Relaxed structures from a DFT study of interstitial H in amorphous Ga-Zn oxide (Ga:Zn = 1:2)

They can include metastable forms and reference structures, such as a clean host or a free molecule. Learned potentials proposed many of the starting structures, and made any amorphous part.

A periodic cell (Ga24HO84Zn48, charge +1), relaxed in r2SCAN:
157
Lattice="12.448 0 0 0 12.448 0 0 0 12.448" pbc="T T T"
Zn 8.87 2.713 0.004
Zn 6.058 10.537 0.017
O 6.484 0.019 0.1
Zn 12.278 10.453 0.068
O 11.364 12.127 0.222
Ga 8.349 12.229 0.207
Zn 6.407 4.362 0.272
Zn 9.334 8.964 0.29
Ga 11.676 4.282 0.422
Ga 8.952 5.752 0.369
O 10.771 5.881 0.39
Zn 4.71 7.296 0.502
O 2.991 12.335 0.7
Zn 11.927 7.364 0.785
Ga 2.466 1.627 0.884
O 7.093 2.669 0.926
O 10.673 2.787 0.852
O 2.881 7.653 0.852
Zn 12.027 1.363 0.959
O 4.051 2.525 1.147
O 5.685 9.027 1.118
O 6.019 6.041 1.22
Zn 5.622 1.324 1.288
O 0.656 4.644 1.439
Zn 7.142 7.706 1.415
Zn 2.181 10.726 1.478
O 9.003 12.079 1.88
O 8.581 5.157 2.11
O 8.648 8.648 2.056
O 0.294 10.693 2.134
O 1.171 1.866 2.222
Zn 10.814 11.489 2.24
H 9.893 2.602 2.347
O 0.147 7.807 2.549
Zn 2.43 7.354 2.715
Zn 7.444 2.622 2.839
Ga 4.942 9.521 2.765
Zn 6.793 5.436 2.944
O 3.441 10.539 2.861
Ga 1.035 3.812 3
O 6.479 0.913 3.065
Zn 4.238 3.219 3.052
O 9.387 2.608 3.213
Zn 7.622 11.776 3.163
O 11.457 0.622 3.313
O 2.756 4.426 3.305
O 4.33 7.843 3.334
Ga 12.395 9.448 3.435
O 6.332 10.441 3.507
Zn 9.76 4.779 3.612
O 6.068 3.777 3.677
Ga 9.209 8.501 3.748
O 10.599 9.925 3.66
Ga 0.736 1.007 3.828
O 11.78 4.558 3.972
Zn 11.992 6.498 3.998
Zn 3.47 12.037 4.033
O 3.877 1.638 4.228
O 7.054 6.879 4.201
O 10.046 6.901 4.226
Ga 10.09 1.272 4.338
O 1.621 6.796 4.441
O 1.046 2.65 4.651
O 1.62 12.165 4.663
Zn 5.653 0.975 4.824
Ga 5.382 7.367 4.802
O 9.004 12.322 4.842
Zn 2.858 5.385 4.935
O 8.376 9.316 5.195
O 0.565 9.453 5.193
O 8.575 4.4 5.342
Zn 6.473 10.271 5.405
Zn 9.853 10.626 5.384
Zn 6.728 3.693 5.541
Zn 8.463 6.371 5.469
Zn 2.769 2.396 5.641
Zn 12.073 3.574 5.626
O 4.617 5.9 5.564
O 4.734 11.771 5.551
O 10.716 2.142 5.815
Ga 1.111 7.833 5.902
O 5.388 8.77 5.933
O 6.908 1.713 6.118
Zn 0.926 11.217 6.177
O 12.144 6.798 6.494
Zn 8.248 0.382 6.618
O 2.859 4.201 6.591
Zn 9.413 3.363 6.797
Zn 3.899 9.272 6.967
O 7.363 11.079 7.04
Ga 3.682 12.215 6.988
O 8.858 7.261 7.1
O 2.441 7.941 7.127
O 10.292 9.832 7.121
O 2.696 1.287 7.216
Ga 4.478 5.047 7.181
Zn 10.774 7.951 7.166
O 5.844 3.89 7.287
Zn 8.223 9.142 7.302
O 2.534 10.754 7.261
O 11.972 12.166 7.315
O 12.376 3.199 7.51
Ga 11.408 1.51 7.75
O 9.444 1.447 7.874
Zn 5.993 2.051 7.876
O 10.037 4.668 8.035
Zn 1.709 3.765 8.055
Zn 11.807 5.494 8.116
O 5.021 0.339 8.227
Ga 11.255 10.797 8.37
Ga 6.107 11.272 8.405
O 4.987 9.866 8.483
O 4.055 6.072 8.628
Ga 9.133 6.167 8.594
Ga 2.473 7.01 8.681
O 1.171 5.694 8.981
O 10.745 7.073 9.072
Zn 1.815 10.296 9.141
Zn 2.966 1.158 9.165
O 12.444 9.632 9.157
O 7.941 9.008 9.31
O 7.551 5.91 9.398
Zn 8.557 1.135 9.528
O 6.963 2.249 9.597
O 11.747 1.458 9.665
O 2.154 2.877 9.692
O 10.083 11.337 9.704
O 7.239 11.92 9.74
O 2.239 11.968 9.938
Zn 7.172 4.14 10.023
O 2.648 8.379 9.978
Ga 8.461 10.534 10.108
Zn 4.594 9.073 10.153
Zn 11.647 8.202 10.332
Ga 0.557 2.477 10.525
Zn 4.578 5.822 10.492
Zn 7.247 7.508 10.461
Zn 6.031 0.911 10.751
Zn 10.89 0.254 10.908
O 4.135 1.282 10.909
Ga 1.231 5.423 10.902
O 5.46 4.202 11.039
O 5.34 7.526 11.039
O 12.346 4.154 11.089
Zn 3.749 3.249 11.239
O 4.615 10.665 11.246
O 2.934 5.081 11.351
Ga 3.344 11.964 11.379
O 9.064 1.008 11.45
O 0.613 7.109 11.489
O 8.34 4.41 11.707
Ga 2.048 8.281 11.794
O 8.246 10.458 11.961
O 1.075 1.749 12.107
O 11.149 8.905 12.138
O 1.659 10.021 12.141
O 8.267 7.36 12.161

A periodic cell (Ga24HO84Zn48, charge +1), relaxed in HSE06:
157
Lattice="12.448 0 0 0 12.448 0 0 0 12.448" pbc="T T T"
Zn 8.872 2.713 0.011
Zn 6.054 10.536 0.007
O 6.483 0.02 0.089
Zn 12.28 10.443 0.082
O 11.381 12.128 0.227
Ga 8.341 12.224 0.199
Zn 6.406 4.364 0.271
Zn 9.321 8.961 0.28
Ga 11.677 4.282 0.421
Ga 8.953 5.749 0.378
O 10.768 5.873 0.4
Zn 4.72 7.306 0.5
O 2.979 12.338 0.682
Zn 11.92 7.362 0.784
O 2.885 7.638 0.844
Zn 12.036 1.371 0.95
Ga 2.466 1.624 0.889
O 7.093 2.67 0.926
O 10.678 2.79 0.851
O 5.691 9.032 1.124
O 4.048 2.511 1.159
O 6.022 6.042 1.225
Zn 5.629 1.322 1.285
O 0.651 4.628 1.442
Zn 7.145 7.708 1.417
Zn 2.185 10.729 1.471
O 8.997 12.056 1.863
O 8.58 5.161 2.115
O 8.665 8.626 2.054
O 0.299 10.686 2.139
O 1.17 1.855 2.221
Zn 10.817 11.498 2.242
H 9.895 2.6 2.347
O 0.142 7.808 2.553
Zn 2.441 7.352 2.714
Zn 7.438 2.621 2.836
Ga 4.949 9.527 2.768
O 3.46 10.555 2.842
Zn 6.789 5.432 2.948
Ga 1.03 3.805 3.002
O 6.478 0.912 3.064
Zn 4.229 3.211 3.059
O 9.385 2.598 3.204
Zn 7.622 11.783 3.158
O 11.454 0.616 3.326
O 2.745 4.416 3.315
O 4.328 7.859 3.339
Ga 12.396 9.446 3.434
O 6.34 10.438 3.507
Zn 9.757 4.782 3.622
O 6.067 3.772 3.68
Ga 9.229 8.5 3.741
O 10.605 9.922 3.66
Ga 0.733 0.999 3.819
O 11.786 4.557 3.975
Zn 11.996 6.494 3.997
Zn 3.468 12.027 4.046
O 3.878 1.637 4.239
O 7.031 6.865 4.212
O 10.046 6.899 4.228
Ga 10.087 1.274 4.335
O 1.619 6.806 4.446
O 1.041 2.636 4.639
O 1.618 12.169 4.662
Zn 5.651 0.975 4.824
Ga 5.368 7.364 4.805
O 9.008 12.325 4.84
Zn 2.84 5.381 4.939
O 8.387 9.297 5.187
O 0.569 9.457 5.188
O 8.575 4.408 5.351
Zn 6.485 10.245 5.4
Zn 9.843 10.622 5.375
Zn 6.733 3.694 5.542
Zn 8.457 6.385 5.466
Zn 2.757 2.384 5.644
Zn 12.072 3.542 5.618
O 4.59 5.911 5.568
O 4.734 11.772 5.555
O 10.695 2.144 5.809
Ga 1.116 7.845 5.9
O 5.382 8.765 5.929
O 6.909 1.714 6.118
Zn 0.938 11.224 6.18
O 12.149 6.827 6.5
Zn 8.253 0.389 6.611
O 2.846 4.196 6.592
Zn 9.432 3.377 6.8
Zn 3.905 9.269 6.977
O 7.371 11.075 7.032
Ga 3.695 12.213 6.995
O 8.86 7.262 7.103
O 2.433 7.95 7.136
O 10.289 9.846 7.121
O 2.71 1.277 7.219
Ga 4.461 5.043 7.171
Zn 10.765 7.965 7.168
O 5.823 3.889 7.273
Zn 8.23 9.142 7.311
O 2.542 10.761 7.267
O 11.976 12.168 7.327
O 12.376 3.165 7.502
Ga 11.41 1.504 7.769
O 9.456 1.441 7.88
Zn 5.998 2.057 7.872
O 10.058 4.684 8.034
Zn 1.69 3.767 8.055
Zn 11.809 5.546 8.122
O 5.034 0.333 8.223
Ga 11.249 10.804 8.371
Ga 6.117 11.271 8.39
O 5.001 9.867 8.482
O 4.042 6.065 8.617
Ga 9.142 6.17 8.59
Ga 2.472 7.011 8.68
O 1.169 5.701 8.982
O 10.738 7.091 9.076
Zn 1.805 10.306 9.14
Zn 2.94 1.157 9.166
O 12.436 9.644 9.157
O 7.942 9.015 9.316
O 7.57 5.906 9.399
Zn 8.558 1.139 9.531
O 6.969 2.252 9.59
O 11.75 1.458 9.681
O 2.143 2.878 9.69
O 10.084 11.332 9.709
O 7.243 11.919 9.726
O 2.238 11.967 9.947
Zn 7.176 4.144 10.038
O 2.649 8.368 9.983
Zn 4.587 9.077 10.149
Ga 8.46 10.54 10.104
Zn 11.652 8.213 10.337
Ga 0.553 2.485 10.531
Zn 4.575 5.827 10.478
Zn 7.251 7.502 10.46
Zn 6.029 0.908 10.733
Zn 10.886 0.247 10.915
O 4.136 1.284 10.9
Ga 1.228 5.426 10.901
O 5.459 4.21 11.037
O 5.341 7.528 11.033
O 12.349 4.159 11.092
Zn 3.747 3.257 11.217
O 4.609 10.667 11.246
O 2.93 5.087 11.334
Ga 3.354 11.975 11.372
O 9.063 1.004 11.454
O 0.615 7.108 11.489
O 8.34 4.41 11.719
Ga 2.05 8.271 11.796
O 8.241 10.459 11.95
O 1.085 1.775 12.111
O 11.144 8.903 12.146
O 1.654 10 12.148
O 8.265 7.35 12.165

A periodic cell (Ga24O84Zn48), relaxed in r2SCAN:
156
Lattice="12.448 0 0 0 12.448 0 0 0 12.448" pbc="T T T"
Zn 6.083 10.519 0.011
O 6.477 0.014 0.092
Zn 12.283 10.473 0.052
Zn 8.899 2.719 0.174
O 11.369 12.144 0.218
Ga 8.343 12.235 0.204
Ga 11.717 4.323 0.341
Zn 6.431 4.367 0.298
O 10.799 5.916 0.302
Zn 9.341 8.983 0.283
Ga 8.983 5.77 0.371
Zn 4.75 7.3 0.491
O 10.763 2.814 0.643
Zn 11.943 7.39 0.741
O 3.012 12.35 0.693
O 2.913 7.674 0.83
Ga 2.455 1.634 0.872
Zn 12.011 1.396 0.962
O 7.067 2.659 0.955
O 4.037 2.546 1.118
O 5.715 9.017 1.127
O 6.042 6.045 1.244
Zn 5.592 1.312 1.272
O 0.658 4.691 1.421
Zn 7.177 7.696 1.491
Zn 2.192 10.736 1.459
O 8.985 12.036 1.871
O 8.654 5.248 2.136
O 8.681 8.688 2.062
O 0.314 10.703 2.113
O 1.168 1.884 2.213
Zn 10.822 11.534 2.234
O 0.146 7.829 2.508
Zn 2.436 7.352 2.687
Ga 4.945 9.524 2.759
O 3.451 10.555 2.844
Zn 7.415 2.512 2.888
O 6.39 0.836 3.047
Zn 4.242 3.228 3.04
Ga 1.032 3.825 2.969
Zn 6.852 5.39 2.954
Zn 7.624 11.767 3.178
O 11.453 0.637 3.319
O 9.24 2.558 3.293
O 2.758 4.432 3.277
O 4.321 7.857 3.34
Ga 12.399 9.462 3.414
Zn 9.772 4.412 3.498
O 6.342 10.412 3.513
O 6.06 3.764 3.677
O 10.628 10.011 3.663
Ga 0.718 1.027 3.829
Ga 9.248 8.601 3.756
O 11.768 4.546 3.94
Zn 11.937 6.486 3.895
Zn 3.463 12.051 4.017
O 3.867 1.647 4.217
O 7.077 6.895 4.159
Ga 10.045 1.318 4.3
O 10.14 7.102 4.344
O 1.599 6.777 4.396
O 1.055 2.673 4.638
O 1.614 12.181 4.656
Zn 5.634 0.971 4.831
Ga 5.413 7.373 4.782
O 9.005 12.325 4.848
Zn 2.865 5.396 4.907
O 0.581 9.442 5.169
O 8.386 9.381 5.203
O 8.592 4.42 5.36
Zn 8.564 6.373 5.372
Zn 6.489 10.275 5.412
Zn 9.885 10.677 5.412
Zn 6.768 3.689 5.531
O 4.623 5.912 5.534
O 4.714 11.765 5.548
Zn 2.769 2.411 5.63
Zn 12.079 3.584 5.617
O 10.752 2.125 5.821
Ga 1.111 7.808 5.866
O 5.414 8.762 5.936
O 6.889 1.708 6.114
Zn 0.92 11.208 6.155
O 12.186 6.781 6.534
Zn 8.256 0.401 6.609
O 2.873 4.219 6.572
Zn 9.448 3.377 6.782
Zn 3.91 9.292 6.936
O 7.363 11.1 7.045
Ga 3.667 12.227 6.982
O 8.846 7.257 7.067
O 2.465 7.943 7.074
Zn 10.76 7.927 7.067
O 10.316 9.825 7.12
O 2.693 1.305 7.209
Ga 4.496 5.062 7.152
O 2.528 10.76 7.248
O 5.855 3.902 7.268
Zn 8.236 9.143 7.29
O 11.977 12.161 7.304
O 12.399 3.218 7.502
Ga 11.418 1.517 7.722
O 9.448 1.458 7.873
Zn 6.002 2.074 7.875
Zn 1.73 3.777 8.044
O 10.06 4.672 8.04
Zn 11.829 5.51 8.132
O 5.011 0.364 8.216
Ga 11.266 10.799 8.375
Ga 6.106 11.302 8.397
O 4.976 9.901 8.469
O 4.092 6.096 8.602
Ga 9.145 6.177 8.564
Ga 2.507 7.036 8.641
O 1.22 5.718 8.956
O 10.749 7.091 9.047
Zn 1.835 10.318 9.138
Zn 3.012 1.186 9.162
O 0.018 9.661 9.176
O 7.947 9.022 9.3
O 7.591 5.913 9.424
Zn 8.579 1.167 9.54
O 11.766 1.468 9.646
O 6.977 2.269 9.588
O 2.187 2.892 9.682
O 10.09 11.357 9.701
O 7.239 11.939 9.733
O 2.675 8.399 9.948
O 2.286 11.986 9.924
Zn 7.228 4.144 10.07
Zn 4.624 9.077 10.132
Ga 8.466 10.554 10.092
Zn 11.653 8.211 10.305
Ga 0.579 2.49 10.504
Zn 4.623 5.823 10.461
Zn 7.284 7.519 10.474
Zn 6.07 0.938 10.761
Zn 10.879 0.304 10.914
O 4.171 1.293 10.912
Ga 1.292 5.454 10.867
O 12.41 4.194 11.021
O 5.366 7.534 11.024
O 5.493 4.213 11.051
Zn 3.787 3.262 11.283
O 2.983 5.106 11.346
O 4.618 10.645 11.263
Ga 3.38 11.977 11.373
O 9.049 1.026 11.465
O 0.647 7.133 11.458
O 8.339 4.399 11.77
Ga 2.077 8.304 11.77
O 8.241 10.462 11.943
O 1.088 1.755 12.085
O 11.153 8.928 12.108
O 1.667 10.037 12.12
O 8.272 7.377 12.184

A periodic cell (Ga24HO84Zn48, charge -1), relaxed in r2SCAN:
157
Lattice="12.448 0 0 0 12.448 0 0 0 12.448" pbc="T T T"
Zn 6.056 10.496 0.017
O 6.421 0.002 0.086
Zn 12.332 10.477 0.076
Zn 8.888 2.712 0.212
Ga 8.278 12.237 0.224
Zn 6.422 4.362 0.301
Zn 9.331 8.982 0.3
O 11.369 12.121 0.266
Ga 11.713 4.339 0.381
Ga 8.98 5.783 0.386
O 10.793 5.926 0.354
Zn 4.739 7.302 0.478
O 10.763 2.82 0.622
Zn 11.954 7.397 0.74
O 3.083 12.367 0.688
O 2.911 7.685 0.829
Ga 2.46 1.627 0.881
O 7.029 2.64 0.939
Zn 11.98 1.397 1.048
O 4.026 2.577 1.104
O 5.705 9.004 1.15
Zn 5.541 1.29 1.267
O 6.015 6.032 1.251
O 0.633 4.708 1.489
Zn 7.154 7.672 1.477
Zn 2.271 10.738 1.45
O 8.941 12.046 1.874
O 8.691 8.575 2.066
O 0.419 10.729 2.115
O 1.229 1.897 2.249
O 8.651 5.303 2.167
Zn 10.795 11.519 2.183
O 0.184 7.803 2.496
Zn 2.422 7.325 2.681
Ga 4.971 9.513 2.8
O 3.518 10.592 2.846
Zn 7.344 2.495 2.88
O 6.321 0.82 3.048
Zn 4.24 3.229 3.047
Ga 1.044 3.799 2.997
Zn 6.844 5.406 2.968
O 11.441 0.743 3.132
O 9.189 2.557 3.157
Zn 7.612 11.79 3.233
O 2.763 4.434 3.288
O 4.296 7.854 3.358
Ga 12.446 9.464 3.363
Zn 9.747 4.374 3.5
O 10.657 9.975 3.464
O 6.403 10.352 3.542
O 6.051 3.781 3.681
Ga 9.272 8.678 3.743
Ga 0.684 1.007 3.822
Zn 11.959 6.47 3.863
O 11.709 4.559 3.98
Zn 3.47 12.073 4.032
Ga 10 1.32 4.18
O 7.049 6.918 4.182
O 3.881 1.683 4.25
O 1.589 6.741 4.401
O 10.223 7.261 4.527
O 1.016 2.672 4.638
O 1.651 12.246 4.688
O 8.929 12.359 4.75
Ga 5.372 7.368 4.808
Zn 5.629 0.96 4.871
Zn 2.845 5.373 4.932
O 0.615 9.397 5.106
O 8.554 9.514 5.212
O 8.572 4.439 5.319
Zn 10.148 10.819 5.345
H 11.565 11.652 5.345
Zn 8.496 6.376 5.387
Zn 6.609 10.211 5.436
Zn 6.766 3.672 5.536
Zn 2.729 2.409 5.635
Zn 12.02 3.516 5.634
O 4.609 5.893 5.55
O 4.689 11.775 5.576
O 10.637 2.129 5.704
Ga 1.152 7.812 5.861
O 5.398 8.789 5.919
O 6.914 1.704 6.121
Zn 0.705 11.259 6.081
Zn 10.65 7.949 6.474
Zn 8.324 0.406 6.564
O 2.819 4.223 6.602
O 12.214 6.86 6.592
Zn 9.514 3.398 6.736
Zn 3.882 9.363 6.896
Ga 3.601 12.239 6.983
O 8.83 7.296 7.057
O 2.513 7.933 7.058
O 7.392 11.117 7.058
O 2.696 1.351 7.237
Ga 4.463 5.033 7.165
O 10.35 9.791 7.157
O 2.438 10.781 7.193
O 5.824 3.876 7.255
Zn 8.372 9.236 7.353
O 12.383 3.046 7.488
O 12.129 12.167 7.687
O 9.495 1.414 7.888
Ga 11.444 1.451 7.906
Zn 6.002 2.057 7.873
O 10.111 4.749 7.925
Zn 1.641 3.754 8.057
O 4.992 0.37 8.207
Zn 11.811 5.744 8.198
O 4.944 9.936 8.445
Ga 6.096 11.32 8.37
Ga 11.259 10.723 8.462
O 4.096 6.08 8.609
Ga 9.167 6.216 8.55
Ga 2.523 7.042 8.637
O 1.226 5.729 8.968
Zn 1.768 10.413 9.072
Zn 3.008 1.232 9.176
O 10.69 6.986 9.286
O 7.92 9.029 9.321
O 0.032 9.638 9.303
O 7.598 5.896 9.388
Zn 8.589 1.149 9.542
O 6.998 2.272 9.578
O 2.138 2.909 9.717
O 7.214 11.941 9.738
O 11.662 1.554 9.813
O 10.064 11.316 9.772
O 2.301 12.018 9.92
O 2.705 8.368 9.956
Zn 7.247 4.145 10.072
Zn 4.625 9.072 10.094
Ga 8.423 10.552 10.134
Zn 11.623 8.208 10.359
Zn 4.631 5.827 10.463
Zn 7.295 7.493 10.457
Ga 0.558 2.511 10.589
Zn 6.072 0.952 10.753
O 4.176 1.314 10.905
Ga 1.31 5.476 10.878
Zn 10.837 0.278 10.985
O 5.504 4.216 11.042
O 5.378 7.54 11.018
O 12.433 4.228 11.084
Zn 3.798 3.274 11.324
O 4.612 10.623 11.252
O 2.998 5.116 11.369
Ga 3.399 11.977 11.358
O 9.002 1.016 11.49
O 0.662 7.144 11.486
O 8.331 4.402 11.8
Ga 2.092 8.323 11.756
O 8.191 10.449 11.982
O 1.065 1.727 12.14
O 1.713 10.063 12.114
O 8.263 7.376 12.175
O 11.155 8.952 12.171

A periodic cell (Ga24HO84Zn48, charge -1), relaxed in HSE06:
157
Lattice="12.448 0 0 0 12.448 0 0 0 12.448" pbc="T T T"
Zn 6.05 10.497 0.008
O 6.422 0.003 0.076
Zn 12.338 10.46 0.096
Zn 8.89 2.711 0.205
Ga 8.27 12.23 0.216
Zn 6.438 4.378 0.3
Zn 9.325 8.977 0.292
O 11.381 12.112 0.273
Ga 11.715 4.332 0.375
Ga 8.986 5.782 0.399
O 10.794 5.914 0.373
Zn 4.75 7.311 0.477
O 10.766 2.817 0.612
Zn 11.956 7.385 0.745
O 3.075 12.369 0.673
O 2.917 7.665 0.831
Ga 2.451 1.619 0.887
O 7.025 2.643 0.928
Zn 11.98 1.397 1.044
O 4.013 2.572 1.096
O 5.709 9.012 1.156
Zn 5.546 1.293 1.258
O 6.022 6.04 1.259
Zn 2.279 10.735 1.438
O 0.632 4.68 1.483
Zn 7.159 7.683 1.473
O 8.933 12.032 1.858
O 8.706 8.565 2.066
O 0.431 10.72 2.12
O 1.224 1.884 2.25
O 8.648 5.305 2.173
Zn 10.792 11.525 2.186
O 0.184 7.802 2.503
Zn 2.429 7.326 2.687
Ga 4.977 9.52 2.806
O 3.536 10.606 2.826
Zn 7.337 2.502 2.865
O 6.319 0.826 3.041
Zn 4.23 3.23 3.049
Ga 1.034 3.791 2.997
Zn 6.841 5.413 2.975
O 11.433 0.744 3.133
O 9.181 2.555 3.144
Zn 7.608 11.799 3.225
O 2.745 4.425 3.296
O 4.295 7.87 3.366
Ga 0.001 9.461 3.362
Zn 9.742 4.366 3.506
O 10.665 9.977 3.463
O 6.407 10.356 3.545
O 6.047 3.782 3.676
Ga 9.289 8.68 3.736
Ga 0.676 0.996 3.813
Zn 11.966 6.468 3.879
O 11.718 4.557 3.975
Zn 3.467 12.063 4.041
Ga 9.988 1.323 4.168
O 3.88 1.687 4.248
O 7.027 6.913 4.197
O 1.591 6.756 4.414
O 10.223 7.262 4.521
O 1.008 2.655 4.626
O 1.649 12.252 4.683
O 8.93 12.36 4.742
Ga 5.356 7.369 4.816
Zn 5.625 0.964 4.864
Zn 2.828 5.369 4.934
O 0.615 9.4 5.104
O 8.566 9.497 5.207
O 8.565 4.452 5.322
Zn 10.148 10.822 5.339
H 11.565 11.687 5.34
Zn 8.485 6.391 5.388
Zn 6.629 10.179 5.431
Zn 6.764 3.675 5.53
Zn 2.718 2.397 5.63
Zn 12.017 3.48 5.621
O 4.585 5.902 5.554
O 4.684 11.788 5.578
O 10.597 2.15 5.683
Ga 1.156 7.826 5.869
O 5.389 8.789 5.918
O 6.916 1.706 6.115
Zn 0.707 11.263 6.071
Zn 10.641 7.956 6.454
Zn 8.325 0.41 6.554
O 2.804 4.217 6.598
O 12.215 6.883 6.591
Zn 9.52 3.42 6.734
Zn 3.886 9.361 6.919
Ga 3.615 12.248 6.988
O 8.837 7.295 7.062
O 2.501 7.946 7.079
O 7.397 11.11 7.053
O 2.719 1.357 7.242
O 5.804 3.872 7.236
Ga 4.446 5.023 7.153
O 10.349 9.798 7.151
O 2.448 10.8 7.198
Zn 8.382 9.233 7.365
O 12.377 3.009 7.478
O 12.132 12.154 7.702
O 9.511 1.392 7.89
Ga 11.447 1.436 7.936
Zn 6.012 2.061 7.866
O 10.127 4.76 7.927
Zn 1.623 3.744 8.051
O 5.006 0.366 8.205
Zn 11.812 5.783 8.202
Ga 6.103 11.316 8.358
O 4.96 9.932 8.452
Ga 11.242 10.719 8.462
O 4.086 6.062 8.597
Ga 9.18 6.219 8.551
Ga 2.524 7.032 8.641
O 1.223 5.728 8.968
Zn 1.711 10.503 9.044
Zn 3.008 1.256 9.183
O 10.688 7.002 9.294
O 7.928 9.032 9.328
O 0.026 9.651 9.303
O 7.619 5.894 9.388
Zn 8.591 1.145 9.539
O 7.011 2.277 9.568
O 2.117 2.914 9.713
O 7.218 11.938 9.726
O 11.666 1.543 9.831
O 10.062 11.306 9.777
O 2.299 12.049 9.935
O 2.727 8.308 9.988
Zn 7.254 4.15 10.085
Zn 4.606 9.072 10.099
Ga 8.419 10.555 10.133
Zn 11.638 8.211 10.37
Zn 4.623 5.831 10.451
Zn 7.298 7.486 10.457
Ga 0.555 2.511 10.597
Zn 6.08 0.952 10.735
O 4.188 1.324 10.902
Ga 1.311 5.466 10.873
Zn 10.833 0.263 10.997
O 5.514 4.232 11.047
O 5.386 7.538 11.018
O 12.434 4.227 11.084
O 4.607 10.631 11.247
Zn 3.823 3.285 11.371
O 2.997 5.112 11.361
Ga 3.416 11.996 11.351
O 9 1.006 11.49
O 0.663 7.128 11.493
O 8.34 4.407 11.809
Ga 2.095 8.299 11.765
O 8.185 10.448 11.975
O 1.067 1.741 12.146
O 1.71 10.032 12.12
O 8.267 7.367 12.18
O 11.156 8.942 12.183

A periodic cell (Ga24HO84Zn48, charge +1), relaxed in r2SCAN:
157
Lattice="12.448 0 0 0 12.448 0 0 0 12.448" pbc="T T T"
O 6.498 0.036 0.079
Zn 8.877 2.734 0.069
Zn 12.252 10.476 0.072
Ga 11.736 4.343 0.221
Ga 8.972 5.782 0.228
O 10.795 5.918 0.191
Ga 8.365 12.242 0.204
O 11.385 12.194 0.23
Zn 6.458 4.376 0.25
Zn 9.365 8.989 0.28
Zn 4.764 7.306 0.495
O 2.867 12.378 0.676
Zn 11.929 7.364 0.792
O 2.925 7.667 0.818
Ga 2.397 1.678 0.868
O 10.68 2.99 0.933
Zn 11.935 1.448 1.032
O 7.102 2.684 0.967
O 4.028 2.526 1.094
O 5.718 9.058 1.086
O 0.716 4.689 1.246
O 6.095 6.052 1.205
Zn 5.614 1.333 1.262
Zn 7.175 7.729 1.41
Zn 2.152 10.742 1.502
O 9.009 12.135 1.886
O 8.694 5.152 1.97
O 8.635 8.743 2.038
O 0.253 10.688 2.116
O 1.146 1.972 2.238
Zn 10.819 11.554 2.296
O 0.009 7.765 2.584
Zn 10.172 4.165 2.715
Zn 2.579 7.316 2.661
Ga 4.988 9.543 2.746
O 3.485 10.569 2.817
Zn 7.439 2.522 2.884
Ga 1.054 3.908 2.881
Zn 6.941 5.382 2.89
O 6.424 0.854 3.036
Zn 4.248 3.224 3.016
O 2.781 4.458 3.213
Zn 7.643 11.763 3.164
O 11.417 0.773 3.299
O 4.46 7.832 3.269
Ga 12.347 9.424 3.405
O 6.375 10.422 3.528
O 9.159 2.763 3.673
O 6.076 3.784 3.662
Ga 9.181 8.575 3.741
O 10.581 9.995 3.682
O 11.831 4.512 3.783
Ga 0.704 1.127 3.864
Zn 3.43 12.052 4.013
Zn 11.824 6.493 4.065
O 3.875 1.667 4.213
O 7.104 6.809 4.176
O 9.972 7.003 4.208
O 1.831 6.846 4.338
Ga 10.046 1.34 4.403
O 1.582 12.228 4.621
O 1.066 2.734 4.709
Zn 5.625 0.928 4.807
Ga 5.44 7.317 4.771
H 8.753 3.759 4.857
Zn 2.916 5.364 4.886
O 9.038 12.313 4.878
O 0.646 9.496 5.1
O 8.367 9.331 5.233
Zn 8.582 6.286 5.347
Zn 6.478 10.223 5.428
Zn 9.883 10.616 5.447
O 4.707 5.822 5.54
O 4.694 11.746 5.528
Zn 2.782 2.412 5.65
Zn 12.063 3.636 5.626
Zn 6.471 3.673 5.565
O 8.429 4.273 5.66
Ga 1.186 7.847 5.744
O 10.779 2.146 5.918
O 5.375 8.719 5.908
O 6.837 1.688 6.13
O 12.167 6.807 6.099
Zn 0.935 11.208 6.12
Zn 8.174 0.336 6.601
O 2.847 4.241 6.567
Zn 3.897 9.242 6.952
Ga 3.669 12.192 6.98
Zn 9.313 3.193 7.076
O 8.927 7.126 7.059
Zn 10.867 7.734 7.113
O 2.407 7.946 7.09
O 10.353 9.687 7.12
O 7.348 11.049 7.051
O 2.705 1.278 7.199
Ga 4.444 5.081 7.204
Zn 8.311 9.047 7.277
O 2.521 10.74 7.252
O 11.959 12.106 7.29
O 5.744 3.85 7.357
O 12.294 3.348 7.604
Ga 11.4 1.454 7.713
O 9.414 1.335 7.889
Zn 5.942 2.006 7.896
Zn 1.694 3.871 8.039
O 4.995 0.287 8.245
O 9.775 4.43 8.428
Ga 11.263 10.716 8.354
Ga 6.101 11.229 8.409
O 4.986 9.821 8.476
O 4.029 6.127 8.628
Ga 9.076 6.125 8.608
Ga 2.425 7.05 8.659
Zn 11.621 4.963 8.814
O 1.184 5.708 9.015
Zn 2.993 1.17 9.145
O 10.798 6.881 9.066
Zn 1.799 10.309 9.127
O 0.003 9.578 9.173
O 8.002 8.987 9.275
O 7.463 5.948 9.385
Zn 8.543 1.107 9.567
O 11.752 1.439 9.618
O 6.955 2.221 9.584
O 2.166 2.885 9.633
O 10.107 11.323 9.685
O 7.234 11.886 9.745
O 2.192 11.998 9.928
Zn 7.197 4.128 9.974
O 2.628 8.411 9.966
Ga 8.487 10.521 10.088
Zn 4.56 9.082 10.16
Zn 11.663 8.117 10.307
Ga 0.593 2.44 10.447
Zn 7.218 7.548 10.44
Zn 4.611 5.81 10.462
Zn 6.011 0.881 10.73
Zn 10.911 0.24 10.893
O 4.122 1.273 10.906
O 12.326 4.201 10.851
Ga 1.335 5.433 10.914
O 5.503 4.201 11.03
O 5.325 7.536 11.029
O 4.586 10.694 11.239
Zn 3.826 3.225 11.324
O 3.003 5.037 11.389
Ga 3.289 11.966 11.379
O 9.1 1.041 11.473
O 0.652 7.095 11.497
O 8.36 4.385 11.641
Ga 2.049 8.313 11.79
O 8.278 10.48 11.942
O 0.972 1.905 12.133
O 8.276 7.405 12.12
O 11.169 8.903 12.099
O 1.651 10.043 12.151
Zn 6.058 10.563 12.433
